Crystal record: SrB2O4 (Cccm)

This crystal was derived from CaB2S4 (Cccm; itself a constructed crystal) by replacing S by O, then replacing Ca by Sr.

How was it computed?
r2SCAN: meta-GGA DFT (VASP), gave the structure
HSE06: hybrid DFT (VASP), at the r2SCAN geometry
PBEsol: plane-wave DFT (VASP), relaxed for itself

Computing times, on virtual CPUs of a shared Intel Xeon server
Method | k-points | One run
r2SCAN (VASP) | 7×7×3 | 4.4 min on 1 CPU
PBEsol (VASP) | 7×7×3 | 2 min on 1 CPU
r2SCAN-L (VASP) | 7×7×3 | 2.9 min on 1 CPU
SCAN (VASP) | 7×7×3 | 6.3 min on 1 CPU
HSE06 (VASP) | 4×4×2 | 3.3 min on 16 CPUs
HSE06+BSE (VASP) | 6×6×3 | 11 min on 16 CPUs
One run is the wall time to compute the 14-atom cell from scratch, at fixed geometry with those k-points, plus any analysis of its bands, orbitals and charges, which differs between methods. The time of a method with +BSE in its name includes its semilocal bands and screening, but not the run whose gap it borrows.

Optical values are for the mean permittivity over polarisations, from direct transitions, broadened by 0.1 eV or more, and lack excitons, local fields and phonons. They have a k-mesh of their own (12×12×6), which can leave them a few per cent off. For HSE06 they come from the transitions of r2SCAN, all moved by the difference between the direct gaps, which can jump by a few tenths of an eV where that gap changes its k-point or its bands. The onset of absorption is not the band gap. In tests on known crystals, it was typically 23% too low in PBEsol and 8% too low in r2SCAN, but 9% too high with the hybrid HSE06. In tests on transparent crystals, the index at 589 nm was typically 11% too high in PBEsol and 6% too high in r2SCAN, and 3 or 4% off with the hybrid HSE06.

Where are the atoms?
The crystal is orthorhombic (Cccm). Its primitive cell in POSCAR format:
SrB2O4
1.0
2.0286 -4.3004 0
2.0286 4.3004 0
0 0 8.6542
B O Sr
4 8 2
Direct
0.745 0.2552 0
0.255 0.7448 0
0.2552 0.745 0.5
0.7448 0.255 0.5
0 0.5 0.1257
0 0.5 0.8743
0.5 0 0.3743
0.5 0 0.6257
0.3688 0.1217 0
0.6312 0.8783 0
0.1217 0.3688 0.5
0.8783 0.6312 0.5
0 0 0.25
0 0 0.75

What does the calculation predict?
Property | Method and value
Band gap (eV) | r2SCAN gives 5.59, HSE06 gives 6.85, PBEsol gives 5.11
Formation energy (eV/atom) | r2SCAN gives −2.851, PBEsol gives −2.738
Volume per atom (Å³) | r2SCAN gives 10.79, PBEsol gives 10.68
Onset of strong absorption (10 per μm), in eV | r2SCAN gives 8.68, HSE06 gives 9.89, PBEsol gives 8.06
Reflectance at 589 nm (%) | r2SCAN gives 6.4, HSE06 gives 5.7, PBEsol gives 7.5

In r2SCAN the gap is direct; the valence edge is mainly O p. Excitons were added by the Bethe-Salpeter equation (HSE06+BSE, in VASP), on PBEsol bands moved rigidly to the gap of HSE06. In tests, such excitons' binding energies lay up to 35% above those of published calculations. The ions are held still. In a polar crystal their screening weakens the real binding, at times severalfold if it is well under 1 eV. The equation's k-mesh and limited bands can put its refractive index 5% off, or 10% near the absorption edge. HSE06's gap is often 1 to 3 eV too narrow in a wide-gap crystal, and about 1 eV in a thin film, which puts the excitons too low by as much, and an index up to 15% too high. In HSE06+BSE, the lowest direct exciton's binding energy is 0.90 eV and the mean refractive index at 589 nm is 1.73. The binding energy counts from the smallest direct gap, and that exciton is dark or weak.

What is known of its stability?
At 0 K, PBEsol finds no imaginary vibration at the zone centre.